Relaxed surfaces of Mo5B6 (Cmmm)

Miller indices refer to the conventional cell with roughly a = 3.1 Å, b = 22.3 Å, c = 3.2 Å. A slab's termination, or an adsorbate's site, needn't be the most stable one. Unless it was free, the lattice is the bulk crystal's, which may come from another functional.

A (131) slab (30 B and 25 Mo atoms), relaxed in r2SCAN:
55
Lattice="4.4012 0 0 -1.1736 11.667 0 0 0 24.0756" pbc="T T F"
B 0.961 4.082 7.355
B -0.185 8.448 7.496
B 4.29 1.03 7.606
B -0.128 2.742 7.689
Mo 3.141 4.662 7.678
B 3.156 7.066 7.82
Mo 2.022 9.038 7.819
Mo 2.049 1.878 7.97
Mo 0.928 6.388 8.031
B 1.979 11.454 8.001
Mo -0.216 10.781 8.174
B 3.209 3.324 9.397
B 2.053 7.711 9.554
B 2.129 0.376 9.652
Mo 0.976 4 9.656
Mo -0.176 8.394 9.801
Mo -0.083 1.237 9.982
Mo 3.185 5.738 10.053
B 2.117 2.099 10.177
Mo 2.037 10.134 10.202
B 0.981 6.419 10.29
B -0.168 10.809 10.406
B 1.036 2.713 11.535
Mo 3.242 3.391 11.711
B -0.099 7.094 11.667
B 3.177 11.428 11.763
Mo 2.103 7.784 11.851
Mo 2.152 0.622 12.038
Mo 1.027 5.128 12.225
B -0.048 1.483 12.313
B 3.229 5.818 12.409
Mo -0.112 9.521 12.364
B 2.094 10.198 12.541
B 3.297 2.103 13.67
B 2.149 6.493 13.785
Mo 1.093 2.778 13.874
B 1.013 10.813 13.899
Mo -0.055 7.173 14.023
Mo 4.386 0.007 14.093
Mo 3.306 4.518 14.274
B 2.174 0.868 14.424
Mo 2.154 8.912 14.419
B 1.077 5.2 14.522
B -0.079 9.587 14.678
Mo 3.346 2.131 15.901
Mo 2.202 6.524 16.044
B 1.15 1.457 16.074
Mo 1.081 11.033 16.105
Mo 1.108 3.873 16.257
B -0.026 5.845 16.256
Mo -0.011 8.25 16.397
B 3.258 10.17 16.387
B 0.014 0.215 16.47
B 3.315 4.463 16.58
B 2.168 8.83 16.72

A (111) slab (30 B and 25 Mo atoms), relaxed in r2SCAN:
55
Lattice="4.4012 0 0 1.0759 11.2445 0 0 0 25.1625" pbc="T T F"
B 1.055 2.275 7.327
Mo 3.237 2.926 7.555
B 3.226 5.297 7.611
Mo 1.029 4.619 7.716
B 4.37 1.031 7.898
B 1.061 10.589 8.163
Mo 2.152 0.274 8.361
B 2.188 6.46 8.438
B 4.33 9.431 8.793
Mo 4.369 6.958 8.895
Mo 2.132 8.82 9.068
B 3.296 1.945 9.512
Mo 1.059 2.684 9.609
Mo 3.249 4.413 9.765
B 1.081 5.16 9.832
B 3.311 10.336 10.28
Mo 0.019 0.019 10.454
B 2.207 0.885 10.485
B 4.403 6.093 10.958
Mo 2.212 6.775 11.03
Mo 4.403 8.584 11.192
B 2.198 9.265 11.24
B 1.127 1.742 11.714
Mo 3.321 2.454 11.765
Mo 1.116 4.23 11.93
B 3.328 4.952 12.012
B 1.13 10.132 12.463
Mo 3.325 11.029 12.581
B 4.445 0.682 12.699
B 2.247 5.862 13.151
Mo 4.459 6.584 13.233
Mo 2.253 8.36 13.397
B 4.448 9.072 13.449
B 3.377 1.549 13.922
Mo 1.172 2.23 13.97
Mo 3.363 4.039 14.133
B 1.172 4.721 14.204
B 3.368 9.929 14.678
Mo 1.154 10.795 14.708
B 2.264 0.478 14.882
B 4.493 5.654 15.33
Mo 2.326 6.401 15.397
Mo 4.516 8.13 15.553
B 2.279 8.869 15.651
Mo 3.443 1.994 16.095
Mo 1.206 3.856 16.268
B 1.245 1.383 16.37
B 3.387 4.354 16.725
Mo 3.423 10.54 16.801
B 0.113 0.225 17
B 1.205 9.783 17.264
Mo 4.545 6.195 17.447
B 2.349 5.517 17.551
Mo 2.338 7.888 17.607
B 4.52 8.539 17.835

A (081) slab (30 B and 25 Mo atoms), relaxed in r2SCAN:
55
Lattice="3.0774 0 0 -1.5387 16.8415 0 0 0 23.7013" pbc="T T F"
B 0 4.065 7.294
B 0 10.475 7.322
B 1.539 14.481 7.421
B 1.539 3.414 7.511
B 1.539 9.847 7.525
B 0 13.833 7.553
Mo 0 1.795 7.702
Mo 0 8.205 7.673
Mo 1.539 5.702 7.827
Mo 1.539 12.166 7.866
Mo 0 16.125 7.919
B 0 6.389 9.346
B 0 0.034 9.391
B 0 12.711 9.45
Mo 0 4.037 9.615
Mo 0 10.382 9.643
Mo 1.539 14.476 9.834
Mo 1.539 1.702 9.91
Mo 1.539 8.089 9.857
B 1.539 5.692 10.103
B 1.539 12.043 10.138
B 0 16.231 10.118
B 0 2.431 11.489
B 0 8.768 11.477
B 0 15.055 11.48
Mo 0 6.437 11.697
Mo 0 12.774 11.741
Mo 0 0 11.851
Mo 1.539 4.068 11.96
Mo 1.539 10.404 12.004
B 1.539 1.786 12.222
B 1.539 8.074 12.224
B 1.539 14.41 12.213
B 1.539 0.611 13.583
B 0 4.799 13.564
B 0 11.149 13.599
Mo 0 8.752 13.845
Mo 0 15.139 13.792
Mo 0 2.366 13.867
Mo 1.539 6.459 14.058
Mo 1.539 12.805 14.086
B 1.539 4.13 14.252
B 1.539 16.808 14.31
B 1.539 10.452 14.356
Mo 1.539 0.717 15.782
Mo 0 4.676 15.835
Mo 0 11.14 15.874
Mo 1.539 8.636 16.028
Mo 1.539 15.046 16
B 1.539 3.008 16.149
B 0 6.994 16.176
B 0 13.427 16.19
B 0 2.361 16.28
B 1.539 6.366 16.379
B 1.539 12.776 16.407

A (101) slab (60 B and 50 Mo atoms), relaxed in r2SCAN with the first 33 atoms held:
110
Lattice="4.4012 0 0 0 22.381 0 0 0 25.5803" pbc="T T F"
Mo 0.098 0 11.69
B 2.298 0.902 11.69
B 0.098 6.103 11.69
Mo 2.298 6.816 11.69
Mo 0.098 8.625 11.69
B 2.298 9.325 11.69
B 2.298 13.056 11.69
Mo 0.098 13.756 11.69
Mo 2.298 15.565 11.69
B 0.098 16.278 11.69
B 2.298 21.479 11.69
B 1.223 1.866 12.79
Mo 3.423 2.565 12.79
Mo 1.223 4.375 12.79
B 3.423 5.088 12.79
B 1.223 10.288 12.79
Mo 3.423 11.191 12.79
B 1.223 12.093 12.79
B 3.423 17.293 12.79
Mo 1.223 18.006 12.79
Mo 3.423 19.816 12.79
B 1.223 20.515 12.79
Mo 2.347 0 13.89
B 0.147 0.902 13.89
B 2.347 6.103 13.89
Mo 0.147 6.816 13.89
Mo 2.347 8.625 13.89
B 0.147 9.325 13.89
B 0.147 13.056 13.89
Mo 2.347 13.756 13.89
Mo 0.147 15.565 13.89
B 2.347 16.278 13.89
B 0.147 21.479 13.89
B 4.396 6.207 7.294
B 2.226 9.254 7.303
Mo 2.196 6.876 7.466
Mo 0.005 8.576 7.467
B 3.344 4.978 7.987
B 1.137 10.428 7.998
B 1.155 2.002 8.41
Mo 1.117 4.422 8.419
B 1.15 12.076 8.445
B 3.315 17.352 8.404
B 1.15 20.399 8.391
Mo 3.318 11.132 8.543
Mo 3.319 2.662 8.556
Mo 1.117 18.016 8.567
Mo 3.316 19.717 8.56
B 0.056 0.883 9.247
B 0.021 13.152 9.206
B 2.276 16.139 9.156
B 0.048 21.503 9.228
B 2.244 6.113 9.518
Mo 0.015 6.865 9.529
Mo 2.23 8.6 9.527
B 0.066 9.354 9.507
Mo 2.222 13.734 9.546
Mo 0.055 15.588 9.545
Mo 2.209 22.368 9.553
B 3.393 1.828 10.57
Mo 1.167 2.561 10.636
Mo 3.37 4.362 10.55
B 1.167 5.065 10.565
B 3.379 10.308 10.583
B 3.405 12.111 10.585
B 1.182 17.287 10.623
Mo 3.345 18.041 10.617
Mo 1.156 19.797 10.627
B 3.39 20.558 10.585
Mo 1.189 11.181 10.651
Mo 3.501 4.358 14.938
Mo 1.258 11.204 14.929
B 3.497 1.884 15.028
Mo 1.291 2.598 15.012
B 1.262 5.106 14.971
B 3.441 10.269 14.997
B 3.466 12.073 14.997
B 1.272 17.312 15.02
Mo 3.462 18.004 15.007
Mo 1.281 19.802 14.997
B 3.488 20.492 15.034
Mo 0.192 0.004 15.99
Mo 2.395 6.796 16.038
Mo 0.224 8.648 16.035
B 2.38 0.911 16.076
B 2.375 13.029 16.076
Mo 0.21 13.781 16.054
Mo 2.422 15.521 16.058
B 0.185 16.279 16.064
B 2.37 21.467 16.077
B 0.174 6.207 16.391
B 2.423 9.228 16.376
Mo 1.31 4.317 17.009
Mo 3.527 11.248 17.037
B 3.518 4.986 17.144
B 1.293 10.307 17.137
Mo 3.533 2.565 17.16
Mo 1.31 17.975 17.155
Mo 3.54 19.822 17.156
B 3.491 17.408 17.54
B 1.328 2.004 17.607
B 1.309 11.963 17.571
B 1.332 20.361 17.567
Mo 2.428 22.379 18.034
Mo 2.44 13.815 18.114
Mo 0.246 15.52 18.114
B 0.229 0.835 18.237
B 0.23 21.525 18.229
B 0.22 13.14 18.276
B 2.448 16.188 18.282
